Relaxed structures from a DFT study of the fcc Al(111) / 14.5 O atoms per nm² / fcc Al(111) junction

They can include metastable forms and reference structures, such as a clean host or a free molecule. Learned potentials proposed many of the starting structures, and made any amorphous part.

The stack (Al90O9), relaxed in r2SCAN under constraints:
99
Lattice="8.4739 0 0 -4.237 7.3387 0 0 0 36" pbc="T T F"
Al 0 1.631 6.5
Al 2.825 1.631 6.5
Al 5.649 1.631 6.5
Al -1.412 4.077 6.5
Al 1.412 4.077 6.5
Al 4.237 4.077 6.5
Al -2.825 6.523 6.5
Al 0 6.523 6.5
Al 2.825 6.523 6.5
Al 1.412 0.815 8.806
Al 4.237 0.815 8.806
Al 7.062 0.815 8.806
Al 0 3.262 8.806
Al 2.825 3.262 8.806
Al 5.649 3.262 8.806
Al -1.412 5.708 8.806
Al 1.412 5.708 8.806
Al 4.237 5.708 8.806
Al -0.002 0.025 11.107
Al 2.826 0.02 11.109
Al 5.653 0.031 11.113
Al -1.425 2.469 11.13
Al 1.411 2.47 11.117
Al 4.245 2.482 11.127
Al -2.82 4.903 11.126
Al -0.008 4.918 11.111
Al 2.827 4.909 11.109
Al 2.835 1.645 13.385
Al 0.004 1.664 13.391
Al 1.408 4.113 13.406
Al -2.84 6.545 13.38
Al 0.01 6.542 13.402
Al 2.818 6.538 13.388
Al 5.645 1.623 13.464
Al -1.386 4.114 13.464
Al 4.216 4.114 13.46
Al 1.403 0.862 15.766
Al 5.642 3.307 15.802
Al 6.944 0.756 15.868
Al 2.782 3.459 15.871
Al -1.257 5.707 15.867
O -0.009 0.04 16.539
O 2.824 0.045 16.53
O 1.405 2.495 16.542
O 7.031 2.436 16.563
O 4.193 2.544 16.569
O -2.761 4.947 16.56
O 5.577 0.048 16.806
O 0.032 4.881 16.82
O 2.858 4.996 16.806
Al 4.118 0.956 17.418
Al -0.035 3.164 17.422
Al 4.376 5.8 17.42
Al 1.416 5.758 17.59
Al -0.006 1.702 19.861
Al 2.832 1.683 19.852
Al 5.665 1.706 19.931
Al -1.438 4.129 19.929
Al 1.436 4.107 19.91
Al 4.25 4.116 19.934
Al -2.825 6.572 19.852
Al -0.03 6.578 19.902
Al 2.836 6.601 19.898
Al 0.009 0.053 22.21
Al 2.825 0.07 22.205
Al 5.645 0.052 22.211
Al -1.398 2.504 22.223
Al 1.405 2.499 22.211
Al 4.231 2.489 22.228
Al 0.006 4.945 22.216
Al -2.828 4.965 22.22
Al 2.825 4.961 22.212
Al 4.236 0.872 24.54
Al 0.002 3.317 24.536
Al 5.649 3.322 24.542
Al -1.406 5.769 24.548
Al 1.412 5.766 24.537
Al 4.236 5.767 24.536
Al 1.413 0.877 24.557
Al 7.061 0.876 24.554
Al 2.824 3.324 24.55
Al 0 1.682 26.854
Al 2.825 1.682 26.854
Al 5.649 1.682 26.854
Al -1.412 4.129 26.854
Al 1.412 4.129 26.854
Al 4.237 4.129 26.854
Al -2.825 6.575 26.854
Al 0 6.575 26.854
Al 2.825 6.575 26.854
Al 0 0.052 29.16
Al 2.825 0.052 29.16
Al 5.649 0.052 29.16
Al -1.412 2.498 29.16
Al 1.412 2.498 29.16
Al 4.237 2.498 29.16
Al -2.825 4.944 29.16
Al 0 4.944 29.16
Al 2.825 4.944 29.16

The stack (Al90O9), relaxed in r2SCAN under constraints:
99
Lattice="8.4739 0 0 -4.237 7.3387 0 0 0 36" pbc="T T F"
Al 0 1.631 6.5
Al 2.825 1.631 6.5
Al 5.649 1.631 6.5
Al -1.412 4.077 6.5
Al 1.412 4.077 6.5
Al 4.237 4.077 6.5
Al -2.825 6.523 6.5
Al 0 6.523 6.5
Al 2.825 6.523 6.5
Al 1.412 0.815 8.806
Al 4.237 0.815 8.806
Al 7.062 0.815 8.806
Al 0 3.262 8.806
Al 2.825 3.262 8.806
Al 5.649 3.262 8.806
Al -1.412 5.708 8.806
Al 1.412 5.708 8.806
Al 4.237 5.708 8.806
Al -0.001 0.004 11.127
Al 2.821 0.011 11.116
Al 5.659 0.012 11.11
Al -1.414 2.453 11.126
Al 1.413 2.456 11.107
Al 4.237 2.455 11.118
Al -2.829 4.902 11.107
Al 0.002 4.9 11.112
Al 2.827 4.901 11.111
Al 0.001 1.636 13.444
Al 2.832 1.647 13.446
Al 5.643 1.65 13.449
Al -1.415 4.078 13.439
Al 1.424 4.092 13.449
Al -2.832 6.532 13.436
Al 0.002 6.531 13.405
Al 2.83 6.516 13.447
Al 4.224 4.077 13.466
Al 1.426 0.815 15.738
Al 4.234 0.8 15.747
Al 7.048 0.813 15.717
Al 0.006 3.281 15.742
Al -1.401 5.723 15.725
Al 2.795 3.253 15.829
Al 5.671 3.287 15.788
Al 1.388 5.716 15.763
Al 4.271 5.725 15.784
Al 4.106 2.355 18.193
Al -1.431 2.563 18.171
Al 2.654 4.852 18.197
Al -4.156 7.294 18.17
O -0.038 1.627 18.856
O 5.626 1.655 18.873
O 4.124 4.034 18.9
O 2.823 6.519 18.871
O 2.766 1.598 19.129
O -1.486 4.084 19.13
O 1.337 4.068 19.145
O -2.862 6.487 19.125
O 0.053 6.565 19.356
Al 5.818 0.114 19.785
Al 1.295 2.391 19.828
Al 5.464 4.811 19.808
Al -0.066 4.856 19.946
Al -1.482 7.332 19.941
Al 1.368 0.798 22.231
Al 7.018 0.767 22.202
Al -0.028 3.209 22.24
Al 5.615 3.224 22.307
Al -1.449 5.669 22.269
Al 4.201 5.666 22.288
Al 4.217 0.822 22.351
Al 2.82 3.246 22.382
Al 1.415 5.669 22.363
Al -0.026 1.601 24.569
Al 2.787 1.587 24.609
Al 5.644 1.595 24.598
Al -1.435 4.047 24.58
Al 1.373 4.035 24.614
Al 4.225 4.052 24.613
Al -2.85 6.492 24.573
Al -0.037 6.484 24.6
Al 2.808 6.514 24.596
Al 1.39 2.389 26.903
Al 4.215 2.389 26.903
Al 7.04 2.389 26.903
Al -0.022 4.835 26.903
Al 2.803 4.835 26.903
Al 5.627 4.835 26.903
Al -1.434 7.281 26.903
Al 1.39 7.281 26.903
Al 4.215 7.281 26.903
Al 1.39 0.758 29.21
Al 4.215 0.758 29.21
Al 7.04 0.758 29.21
Al -0.022 3.204 29.21
Al 2.803 3.204 29.21
Al 5.627 3.204 29.21
Al -1.434 5.65 29.21
Al 1.39 5.65 29.21
Al 4.215 5.65 29.21

The stack (Al90O9), relaxed in r2SCAN under constraints:
99
Lattice="8.4739 0 0 -4.237 7.3387 0 0 0 36" pbc="T T F"
Al 0 1.631 6.5
Al 2.825 1.631 6.5
Al 5.649 1.631 6.5
Al -1.412 4.077 6.5
Al 1.412 4.077 6.5
Al 4.237 4.077 6.5
Al -2.825 6.523 6.5
Al 0 6.523 6.5
Al 2.825 6.523 6.5
Al 1.412 0.815 8.806
Al 4.237 0.815 8.806
Al 7.062 0.815 8.806
Al 0 3.262 8.806
Al 2.825 3.262 8.806
Al 5.649 3.262 8.806
Al -1.412 5.708 8.806
Al 1.412 5.708 8.806
Al 4.237 5.708 8.806
Al 0.007 0.007 11.117
Al 2.824 0.006 11.12
Al 5.644 0.016 11.114
Al 1.412 2.464 11.113
Al 4.248 2.453 11.108
Al 7.052 2.453 11.114
Al -2.827 4.906 11.104
Al 0.009 4.903 11.122
Al 2.815 4.893 11.11
Al -0.001 1.642 13.394
Al 2.829 1.648 13.409
Al -1.415 4.083 13.406
Al 4.236 4.086 13.432
Al 2.826 6.532 13.414
Al 5.646 1.654 13.473
Al 1.426 4.08 13.474
Al -2.832 6.52 13.469
Al 0 6.534 13.461
Al 1.403 0.828 15.714
Al 7.074 0.835 15.735
Al -0.001 3.255 15.732
Al 4.229 0.841 15.773
Al 5.654 3.236 15.803
Al 2.8 3.282 15.818
Al -1.425 5.708 15.772
Al 1.425 5.711 15.763
Al 4.248 5.733 15.819
Al -0.044 6.488 18.09
Al 5.645 1.737 18.258
Al 1.492 3.944 18.263
Al -3.003 6.442 18.265
O 5.577 0.021 18.871
O 0.035 4.857 18.876
O -1.487 7.247 18.881
O 1.417 2.358 19.117
O 4.207 2.408 19.143
O -1.421 2.468 19.12
O 5.621 4.863 19.147
O 4.134 7.295 19.128
O 2.785 4.856 19.156
Al 2.829 1.445 19.814
Al -1.331 4.148 19.813
Al 2.629 6.533 19.818
Al -0.033 1.597 19.882
Al 4.208 4.041 19.918
Al 1.389 0.79 22.227
Al 6.993 0.79 22.223
Al -0.039 3.281 22.219
Al 4.198 0.791 22.28
Al 5.603 3.239 22.296
Al 2.771 3.259 22.3
Al -1.449 5.704 22.297
Al 1.359 5.701 22.285
Al 4.209 5.697 22.305
Al 8.426 0.001 24.561
Al 1.361 2.422 24.559
Al 4.195 2.434 24.57
Al 7.031 2.435 24.556
Al -0.047 4.873 24.573
Al 2.781 4.883 24.577
Al 5.608 4.879 24.58
Al -1.457 7.333 24.577
Al 1.377 7.324 24.576
Al -0.043 1.642 26.88
Al 2.782 1.642 26.88
Al 5.606 1.642 26.88
Al -1.455 4.089 26.88
Al 1.369 4.089 26.88
Al 4.194 4.089 26.88
Al -2.868 6.535 26.88
Al -0.043 6.535 26.88
Al 2.782 6.535 26.88
Al 1.369 0.827 29.187
Al 4.194 0.827 29.187
Al 7.019 0.827 29.187
Al -0.043 3.273 29.187
Al 2.782 3.273 29.187
Al 5.606 3.273 29.187
Al -1.455 5.72 29.187
Al 1.369 5.72 29.187
Al 4.194 5.72 29.187

The stack (Al90O9), relaxed in r2SCAN under constraints:
99
Lattice="8.4739 0 0 -4.237 7.3387 0 0 0 36" pbc="T T F"
Al 0 1.631 6.5
Al 2.825 1.631 6.5
Al 5.649 1.631 6.5
Al -1.412 4.077 6.5
Al 1.412 4.077 6.5
Al 4.237 4.077 6.5
Al -2.825 6.523 6.5
Al 0 6.523 6.5
Al 2.825 6.523 6.5
Al 1.412 0.815 8.806
Al 4.237 0.815 8.806
Al 7.062 0.815 8.806
Al 0 3.262 8.806
Al 2.825 3.262 8.806
Al 5.649 3.262 8.806
Al -1.412 5.708 8.806
Al 1.412 5.708 8.806
Al 4.237 5.708 8.806
Al 0.002 0.024 11.111
Al 2.82 0.029 11.116
Al 5.648 0.02 11.111
Al -1.412 2.47 11.119
Al 1.423 2.468 11.127
Al 4.23 2.481 11.125
Al -2.825 4.91 11.112
Al 0.006 4.919 11.113
Al 2.821 4.904 11.125
Al 5.641 1.646 13.39
Al -0.004 1.663 13.392
Al -1.409 4.113 13.416
Al -2.817 6.54 13.4
Al -0.009 6.54 13.409
Al 2.838 6.545 13.384
Al 2.833 1.622 13.455
Al 1.383 4.111 13.457
Al 4.258 4.117 13.455
Al 7.067 0.852 15.766
Al 2.83 3.297 15.773
Al 1.526 0.727 15.856
Al 5.702 3.454 15.862
Al 1.241 5.703 15.854
O 5.642 0.039 16.544
O 1.447 2.414 16.542
O 2.744 4.933 16.548
O 0.002 0.026 16.557
O -1.404 2.484 16.563
O 4.281 2.546 16.558
O 2.887 0.038 16.838
O -0.033 4.872 16.843
O -2.863 4.981 16.836
Al 4.348 0.969 17.413
Al 0.057 3.144 17.416
Al 4.073 5.775 17.417
Al -1.419 5.744 17.6
Al 2.751 0.045 19.944
Al 5.608 0.049 19.851
Al 8.427 0.028 19.854
Al 1.372 2.484 19.858
Al 4.199 2.485 19.865
Al 7.021 2.487 19.858
Al -0.022 4.949 19.944
Al 2.773 4.932 19.863
Al 5.615 4.91 19.943
Al -0.044 1.684 22.196
Al 2.785 1.677 22.236
Al 5.598 1.662 22.19
Al -1.452 4.11 22.221
Al 1.372 4.102 22.231
Al 4.185 4.116 22.236
Al -2.877 6.555 22.215
Al -0.041 6.572 22.221
Al 2.787 6.554 22.189
Al 4.199 0.854 24.535
Al 7.018 0.85 24.541
Al -0.046 3.291 24.536
Al -1.456 5.742 24.532
Al 1.364 5.742 24.548
Al 4.19 5.749 24.534
Al 1.364 0.848 24.551
Al 2.781 3.296 24.559
Al 5.606 3.293 24.552
Al 2.781 0.041 26.853
Al 5.605 0.041 26.853
Al 8.43 0.041 26.853
Al 1.368 2.487 26.853
Al 4.193 2.487 26.853
Al 7.018 2.487 26.853
Al -0.044 4.933 26.853
Al 2.781 4.933 26.853
Al 5.605 4.933 26.853
Al -0.044 1.671 29.16
Al 2.781 1.671 29.16
Al 5.605 1.671 29.16
Al -1.456 4.118 29.16
Al 1.368 4.118 29.16
Al 4.193 4.118 29.16
Al -2.869 6.564 29.16
Al -0.044 6.564 29.16
Al 2.781 6.564 29.16

The stack (Al89O9), relaxed in r2SCAN under constraints:
98
Lattice="8.4739 0 0 -4.237 7.3387 0 0 0 36" pbc="T T F"
Al 0 1.631 6.5
Al 2.825 1.631 6.5
Al 5.649 1.631 6.5
Al -1.412 4.077 6.5
Al 1.412 4.077 6.5
Al 4.237 4.077 6.5
Al -2.825 6.523 6.5
Al 0 6.523 6.5
Al 2.825 6.523 6.5
Al 1.412 0.815 8.806
Al 4.237 0.815 8.806
Al 7.062 0.815 8.806
Al 0 3.262 8.806
Al 2.825 3.262 8.806
Al 5.649 3.262 8.806
Al -1.412 5.708 8.806
Al 1.412 5.708 8.806
Al 4.237 5.708 8.806
Al 0.008 0.003 11.121
Al 2.828 0.003 11.135
Al 5.647 0.01 11.118
Al -1.411 2.448 11.104
Al 4.235 2.447 11.109
Al 1.411 2.46 11.14
Al -2.821 4.893 11.122
Al 0.009 4.899 11.119
Al 2.813 4.896 11.115
Al 0.006 1.639 13.429
Al 2.826 1.635 13.426
Al 5.671 1.632 13.448
Al -1.411 4.078 13.433
Al 4.245 4.084 13.417
Al -2.816 6.524 13.421
Al 2.811 6.531 13.45
Al 1.403 4.111 13.483
Al 0.018 6.531 13.484
Al 1.397 0.799 15.705
Al 4.261 0.847 15.736
Al 2.823 3.288 15.715
Al -1.393 5.69 15.725
Al 4.207 5.697 15.693
Al 7.057 0.786 15.804
Al 0.006 3.243 15.797
Al 5.643 3.284 15.763
Al 2.89 0.106 18.017
Al 5.856 0.188 18.199
Al 1.352 2.658 18.201
Al -2.794 4.848 18.196
O 2.809 1.737 18.805
O -2.727 6.569 18.797
O 0.11 6.681 18.774
O 2.947 6.644 19.049
O 0.062 1.74 19.092
O 5.698 1.746 19.105
O 4.268 4.131 19.059
O -1.356 4.19 19.087
O 1.434 4.243 19.05
Al 0.218 0.058 19.744
Al 0.024 5.162 19.737
Al 4.166 2.453 19.753
Al 2.88 5.008 19.813
Al -1.354 2.559 19.867
Al 1.484 0.91 22.219
Al 4.293 0.908 22.232
Al 7.108 0.913 22.243
Al 2.883 3.329 22.155
Al 0.073 3.351 22.239
Al 5.715 3.375 22.242
Al -1.353 5.82 22.209
Al 1.451 5.821 22.154
Al 4.325 5.823 22.15
Al 0.064 1.727 24.513
Al 2.89 1.737 24.507
Al 5.71 1.729 24.516
Al -1.35 4.178 24.507
Al 1.483 4.189 24.494
Al 4.286 4.176 24.492
Al -2.77 6.624 24.508
Al 0.064 6.615 24.509
Al 2.891 6.608 24.494
Al 0.062 0.076 26.815
Al 2.887 0.076 26.815
Al 5.712 0.076 26.815
Al -1.35 2.522 26.815
Al 1.475 2.522 26.815
Al 4.299 2.522 26.815
Al -2.762 4.968 26.815
Al 0.062 4.968 26.815
Al 2.887 4.968 26.815
Al 1.475 0.891 29.121
Al 4.299 0.891 29.121
Al 7.124 0.891 29.121
Al 0.062 3.337 29.121
Al 2.887 3.337 29.121
Al 5.712 3.337 29.121
Al -1.35 5.784 29.121
Al 1.475 5.784 29.121
Al 4.299 5.784 29.121

The stack (Al90O9), relaxed in r2SCAN under constraints:
99
Lattice="8.4739 0 0 -4.237 7.3387 0 0 0 36" pbc="T T F"
Al 0 1.631 6.5
Al 2.825 1.631 6.5
Al 5.649 1.631 6.5
Al -1.412 4.077 6.5
Al 1.412 4.077 6.5
Al 4.237 4.077 6.5
Al -2.825 6.523 6.5
Al 0 6.523 6.5
Al 2.825 6.523 6.5
Al 1.412 0.815 8.806
Al 4.237 0.815 8.806
Al 7.062 0.815 8.806
Al 0 3.262 8.806
Al 2.825 3.262 8.806
Al 5.649 3.262 8.806
Al -1.412 5.708 8.806
Al 1.412 5.708 8.806
Al 4.237 5.708 8.806
Al -0.001 0.017 11.107
Al 2.825 0.013 11.11
Al 5.646 0.013 11.11
Al -1.412 2.465 11.094
Al 1.41 2.465 11.094
Al 4.236 2.461 11.105
Al -2.82 4.909 11.117
Al -0.001 4.905 11.124
Al 2.818 4.909 11.117
Al 2.814 1.649 13.44
Al 5.655 1.649 13.441
Al -1.402 4.094 13.423
Al 1.398 4.094 13.423
Al 4.235 4.095 13.389
Al -2.83 6.567 13.43
Al -0.002 6.553 13.44
Al 2.825 6.567 13.43
Al -0.002 1.65 13.459
Al 2.831 3.305 15.718
Al 5.637 3.305 15.718
Al -1.445 5.706 15.687
Al 1.439 5.706 15.687
Al 4.234 5.693 15.693
Al 1.408 0.867 15.822
Al 4.233 0.882 15.759
Al 7.059 0.866 15.823
Al -0.003 3.32 15.799
Al 2.794 0.202 18.135
Al 5.663 0.202 18.135
Al -0.009 0.162 18.185
Al -0.009 4.81 18.205
O -0.009 6.57 18.669
O -2.82 6.639 18.887
O 2.802 6.639 18.887
O 2.829 1.693 19.146
O 5.627 1.693 19.146
O -1.416 4.159 19.119
O 1.398 4.16 19.119
O -0.009 1.701 19.151
O 4.228 4.234 19.308
Al -2.757 5.127 19.842
Al 2.739 5.127 19.842
Al -1.426 2.515 19.898
Al 1.408 2.515 19.898
Al 4.228 2.515 19.91
Al -0.013 3.197 22.29
Al 2.804 3.184 22.263
Al 5.645 3.184 22.263
Al -1.422 5.666 22.284
Al 1.395 5.666 22.284
Al 4.224 5.689 22.286
Al 1.399 0.734 22.4
Al 4.224 0.726 22.372
Al 7.048 0.734 22.4
Al -0.014 1.585 24.631
Al 2.812 1.59 24.626
Al 5.634 1.59 24.626
Al -1.432 4.021 24.582
Al 1.404 4.021 24.582
Al 4.223 4.022 24.583
Al -2.838 6.447 24.624
Al 2.81 6.447 24.624
Al -0.014 6.458 24.646
Al 1.397 2.361 26.919
Al 4.222 2.361 26.919
Al 7.047 2.361 26.919
Al -0.015 4.807 26.919
Al 2.81 4.807 26.919
Al 5.634 4.807 26.919
Al -1.427 7.253 26.919
Al 1.397 7.253 26.919
Al 4.222 7.253 26.919
Al 1.397 0.73 29.225
Al 4.222 0.73 29.225
Al 7.047 0.73 29.225
Al -0.015 3.176 29.225
Al 2.81 3.176 29.225
Al 5.634 3.176 29.225
Al -1.427 5.622 29.225
Al 1.397 5.622 29.225
Al 4.222 5.622 29.225

The stack (Al89O9), relaxed in r2SCAN under constraints:
98
Lattice="8.4739 0 0 -4.237 7.3387 0 0 0 36" pbc="T T F"
Al 0 1.631 6.5
Al 2.825 1.631 6.5
Al 5.649 1.631 6.5
Al -1.412 4.077 6.5
Al 1.412 4.077 6.5
Al 4.237 4.077 6.5
Al -2.825 6.523 6.5
Al 0 6.523 6.5
Al 2.825 6.523 6.5
Al 1.412 0.815 8.806
Al 4.237 0.815 8.806
Al 7.062 0.815 8.806
Al 0 3.262 8.806
Al 2.825 3.262 8.806
Al 5.649 3.262 8.806
Al -1.412 5.708 8.806
Al 1.412 5.708 8.806
Al 4.237 5.708 8.806
Al 0.004 0.004 11.114
Al 2.831 0.006 11.111
Al 5.654 0.015 11.119
Al 4.246 2.45 11.119
Al -1.41 2.452 11.113
Al 1.421 2.463 11.143
Al -2.824 4.893 11.123
Al 0.009 4.896 11.128
Al 2.821 4.901 11.114
Al 0.006 1.625 13.415
Al 2.821 1.633 13.433
Al -1.411 4.09 13.438
Al 4.239 4.091 13.449
Al -2.834 6.535 13.393
Al 0.016 6.53 13.444
Al 5.653 1.621 13.46
Al 1.423 4.109 13.474
Al 2.805 6.525 13.453
Al -0.008 3.27 15.712
Al -1.407 5.724 15.671
Al 1.409 0.811 15.756
Al 4.254 0.799 15.784
Al 7.058 0.819 15.785
Al 2.825 3.231 15.783
Al 5.632 3.282 15.752
Al 4.204 5.709 15.751
Al -0.234 4.786 17.986
Al 5.481 0.117 18.163
Al 1.292 2.247 18.201
Al 5.274 4.771 18.206
O 1.19 5.69 18.601
O -0.147 3.186 18.827
O -1.661 5.566 18.78
O 2.602 3.184 19.042
O 1.242 0.671 19.066
O 4.033 0.728 19.082
O 6.882 0.807 19.059
O 5.43 3.188 19.077
O 3.944 5.623 19.063
Al 2.406 4.874 19.686
Al 6.954 2.484 19.776
Al -1.577 7.091 19.751
Al 4.021 7.259 19.836
Al 4.01 2.369 19.854
Al 2.577 6.448 22.131
Al -0.204 1.605 22.159
Al 2.603 1.59 22.225
Al 5.436 1.566 22.226
Al -1.616 4.032 22.225
Al 1.194 4.034 22.165
Al 4.041 4.023 22.235
Al -3.018 6.45 22.157
Al -0.211 6.458 22.192
Al 1.194 0.749 24.486
Al 4.027 0.758 24.493
Al 6.861 0.758 24.478
Al -0.21 3.203 24.493
Al 2.609 3.211 24.496
Al 5.441 3.205 24.503
Al 1.21 5.646 24.483
Al -1.622 5.66 24.498
Al 4.02 5.666 24.489
Al 1.202 2.415 26.802
Al 4.027 2.415 26.802
Al 6.852 2.415 26.802
Al -0.21 4.861 26.802
Al 2.615 4.861 26.802
Al 5.439 4.861 26.802
Al -1.622 7.307 26.802
Al 1.202 7.307 26.802
Al 4.027 7.307 26.802
Al -0.21 1.599 29.109
Al 2.615 1.599 29.109
Al 5.439 1.599 29.109
Al -1.622 4.046 29.109
Al 1.202 4.046 29.109
Al 4.027 4.046 29.109
Al -3.034 6.492 29.109
Al -0.21 6.492 29.109
Al 2.615 6.492 29.109

The stack (Al88O9), relaxed in r2SCAN under constraints:
97
Lattice="8.4739 0 0 -4.237 7.3387 0 0 0 36" pbc="T T F"
Al 0 1.631 6.5
Al 2.825 1.631 6.5
Al 5.649 1.631 6.5
Al -1.412 4.077 6.5
Al 1.412 4.077 6.5
Al 4.237 4.077 6.5
Al -2.825 6.523 6.5
Al 0 6.523 6.5
Al 2.825 6.523 6.5
Al 1.412 0.815 8.806
Al 4.237 0.815 8.806
Al 7.062 0.815 8.806
Al 0 3.262 8.806
Al 2.825 3.262 8.806
Al 5.649 3.262 8.806
Al -1.412 5.708 8.806
Al 1.412 5.708 8.806
Al 4.237 5.708 8.806
Al 2.837 0.01 11.127
Al 5.639 0.014 11.137
Al -1.411 2.455 11.113
Al 1.415 2.458 11.135
Al 4.244 2.45 11.116
Al -2.816 4.885 11.126
Al 0.001 4.889 11.106
Al 2.819 4.892 11.113
Al -4.23 7.331 11.113
Al -0.002 1.607 13.392
Al 2.823 1.644 13.422
Al 5.669 1.639 13.449
Al 4.259 4.094 13.439
Al -2.803 6.498 13.425
Al 2.789 6.513 13.425
Al -1.388 4.106 13.468
Al 1.381 4.106 13.475
Al -0.007 6.529 13.509
Al 1.441 0.706 15.66
Al 4.235 0.981 15.748
Al 0.008 3.075 15.736
Al 2.78 3.331 15.685
Al 4.195 5.689 15.667
Al 6.99 0.702 15.763
Al 5.703 3.376 15.78
Al 2.724 0.098 17.951
Al 5.698 0.125 18.133
Al 1.178 2.601 18.185
Al 5.47 4.723 18.173
O -0.071 6.586 18.624
O -2.877 6.475 18.676
O 2.63 1.681 18.804
O -1.531 4.108 19.032
O 1.248 4.181 19.032
O 2.778 6.567 18.989
O -0.105 1.654 19.057
O 5.522 1.663 19.076
O 4.073 4.047 19.066
Al -0.172 5.116 19.675
Al -4.165 7.295 19.665
Al 3.997 2.368 19.759
Al 6.953 2.479 19.831
Al 2.689 4.951 19.798
Al -1.523 5.78 22.14
Al 1.271 5.785 22.109
Al 4.156 5.796 22.093
Al 1.306 0.871 22.174
Al 4.113 0.87 22.196
Al 6.929 0.873 22.217
Al -0.106 3.307 22.206
Al 2.699 3.296 22.15
Al 5.539 3.337 22.205
Al -0.113 1.686 24.481
Al 2.711 1.691 24.473
Al 5.53 1.688 24.478
Al -1.529 4.14 24.469
Al 4.112 4.139 24.459
Al 1.304 4.151 24.464
Al -2.947 6.583 24.46
Al -0.116 6.572 24.466
Al 2.713 6.566 24.457
Al 2.708 0.035 26.779
Al 5.533 0.035 26.779
Al 8.357 0.035 26.779
Al 1.296 2.481 26.779
Al 4.121 2.481 26.779
Al 6.945 2.481 26.779
Al -0.116 4.928 26.779
Al 2.708 4.928 26.779
Al 5.533 4.928 26.779
Al 1.296 0.851 29.085
Al 4.121 0.851 29.085
Al 6.945 0.851 29.085
Al -0.116 3.297 29.085
Al 2.708 3.297 29.085
Al 5.533 3.297 29.085
Al -1.529 5.743 29.085
Al 1.296 5.743 29.085
Al 4.121 5.743 29.085

The stack (Al90O9), relaxed in r2SCAN under constraints:
99
Lattice="8.4739 0 0 -4.237 7.3387 0 0 0 36" pbc="T T F"
Al 0 1.631 6.5
Al 2.825 1.631 6.5
Al 5.649 1.631 6.5
Al -1.412 4.077 6.5
Al 1.412 4.077 6.5
Al 4.237 4.077 6.5
Al -2.825 6.523 6.5
Al 0 6.523 6.5
Al 2.825 6.523 6.5
Al 1.412 0.815 8.806
Al 4.237 0.815 8.806
Al 7.062 0.815 8.806
Al 0 3.262 8.806
Al 2.825 3.262 8.806
Al 5.649 3.262 8.806
Al -1.412 5.708 8.806
Al 1.412 5.708 8.806
Al 4.237 5.708 8.806
Al -0.001 0.043 11.094
Al 2.826 0.049 11.1
Al 5.647 0.049 11.099
Al -1.418 2.481 11.144
Al 1.417 2.481 11.145
Al 4.236 2.481 11.142
Al -2.825 4.906 11.104
Al -0.001 4.917 11.081
Al 2.824 4.906 11.104
Al -2.826 6.535 13.327
Al 2.824 6.535 13.326
Al -0.001 1.66 13.438
Al -1.411 4.128 13.446
Al 1.409 4.128 13.446
Al 4.236 4.151 13.442
Al -0.001 6.527 13.355
Al 2.815 1.645 13.464
Al 5.655 1.645 13.464
Al 1.414 0.998 15.835
Al 4.233 0.997 15.822
Al 7.052 0.998 15.835
Al 2.744 3.618 15.895
Al 5.723 3.618 15.895
O 4.233 2.719 16.416
O -0.004 0.185 16.579
O 2.835 0.175 16.584
O 5.632 0.175 16.584
O -1.412 2.644 16.611
O 1.404 2.644 16.612
O -2.816 5.126 16.854
O 2.808 5.126 16.854
O -0.004 5.054 17.072
Al -0.004 3.292 17.529
Al -1.439 6.028 17.609
Al 1.431 6.028 17.608
Al 4.233 5.99 17.559
Al -2.833 6.776 19.913
Al 2.814 6.776 19.914
Al -0.01 1.925 19.962
Al -0.01 6.792 19.985
Al 2.832 1.896 20.078
Al 5.621 1.896 20.078
Al -1.439 4.302 20.086
Al 1.42 4.302 20.086
Al 4.227 4.288 20.084
Al -0.011 3.498 22.33
Al -1.43 5.986 22.31
Al 1.408 5.986 22.31
Al 4.226 5.99 22.294
Al 1.396 1.075 22.362
Al 4.226 1.077 22.384
Al 7.055 1.075 22.362
Al 2.815 3.516 22.397
Al 5.637 3.516 22.397
Al -0.012 5.148 24.648
Al -0.012 0.265 24.68
Al 2.812 0.265 24.675
Al 5.638 0.265 24.675
Al -1.414 2.708 24.67
Al 1.39 2.708 24.67
Al 4.225 2.706 24.669
Al -2.836 5.16 24.659
Al 2.812 5.16 24.659
Al -0.013 1.902 26.969
Al 2.812 1.902 26.969
Al 5.637 1.902 26.969
Al -1.425 4.348 26.969
Al 1.4 4.348 26.969
Al 4.224 4.348 26.969
Al -2.837 6.794 26.969
Al -0.013 6.794 26.969
Al 2.812 6.794 26.969
Al 1.4 1.087 29.276
Al 4.224 1.087 29.276
Al 7.049 1.087 29.276
Al -0.013 3.533 29.276
Al 2.812 3.533 29.276
Al 5.637 3.533 29.276
Al -1.425 5.979 29.276
Al 1.4 5.979 29.276
Al 4.224 5.979 29.276
